Crystal record: TiCrN (P4/nmm)

TiCrN was modelled from TiVN (P4/nmm; itself a constructed crystal) by replacing V by Cr.

Method
The geometry is from r2SCAN (our DFT code, 500 eV cutoff) under symmetry constraints. Single-point runs followed with RPA@r2SCAN (VASP). Values from the hybrid HSE06 (our DFT code) and PBEsol (our DFT code) follow a separate relaxation.

Computing times, on virtual CPUs of a shared Intel Xeon server
Method | k-points | One run
r2SCAN (our DFT code) | 12×12×5 | 58 s on 1 CPU
PBEsol (our DFT code) | 12×12×5 | 42 s on 1 CPU
r2SCAN+rVV10 (our DFT code) | 12×12×5 | 38 s on 1 CPU
HSE06 (our DFT code) | 10×10×4 | 85 s on 2 CPUs
HISS (our DFT code) | 10×10×4 | 73 s on 2 CPUs
RPA@r2SCAN (VASP) | n/a | not given
PBEsol+DMFT (w2dynamics) | 18×18×8 | not given
One run is the wall time to compute the 6-atom cell from scratch, at fixed geometry with those k-points, plus any analysis of its bands, orbitals and charges, which differs between methods. The RPA's time for a cell covers about twenty starts of its program, on the primitive cell and several k-meshes, which count as one run. DMFT's k-points and times are for primitive cells, which can have fewer atoms, and one run covers its bands and all the iterations of its loop.

The properties listed below are for a state with no moment on Cr. The RPA's numerical error is about 5 meV per atom in a crystal with a clear gap and 15 in one without, or at times three times that, so it doesn't resolve smaller differences. Its formation energies count from magnetic elements whose own energies can be 0.1 to 0.2 eV per atom off. HSE06 tends to make a metal's bands too wide and its moments too large, so a GGA is often nearer to measurement. The density of states is a broadened average over interpolated bands, and can be 20% or more from the value at the Fermi level itself.

Structure
The crystal is tetragonal (P4/nmm). Its primitive cell in POSCAR format:
TiCrN
1.0
2.9467 0 0
0 2.9467 0
0 0 7.1024
N Ti Cr
2 2 2
Direct
0.5 0 0.8576
0 0.5 0.1424
0.5 0 0.1581
0 0.5 0.8419
0.5 0 0.5792
0 0.5 0.4208

Stability
At 0 K, r2SCAN finds no imaginary vibration at the zone centre.

Properties
Property | r2SCAN | HSE06 | PBEsol | RPA@r2SCAN
Formation energy (eV/atom) | −1.183 | −0.870 | −1.261 | −1.151
Volume per atom (Å³) | 10.28 | 10.08 | 10.11 | n/a
Bulk modulus (GPa) | n/a | 293 | 278 | n/a
Density of states at E_F (states/eV per atom) | 0.55 | 0.38 | 0.61 | n/a
Shear modulus (GPa) | n/a | 165 | 165 | n/a
Debye temperature from elasticity (K) | n/a | 788 | 787 | n/a
Highest phonon at Γ (cm⁻¹) | 629 | n/a | 636 | n/a

It has no band gap in r2SCAN, and the states at the Fermi level are mainly Cr d and Ti d. It has none in HSE06 or HISS either. Dynamical mean-field theory (PBEsol+DMFT in w2dynamics; U = 5.7 eV and J = 0.7 eV on Cr d; U = 4.6 eV and J = 0.57 eV on Ti d; a static U of 6 eV on N p) describes the paramagnet at 600 K. Such results depend on U and J, and some true Mott insulators stay metals. The paramagnet is a Fermi liquid. It has a mass enhancement of 1.3 and no large unscreened d moment.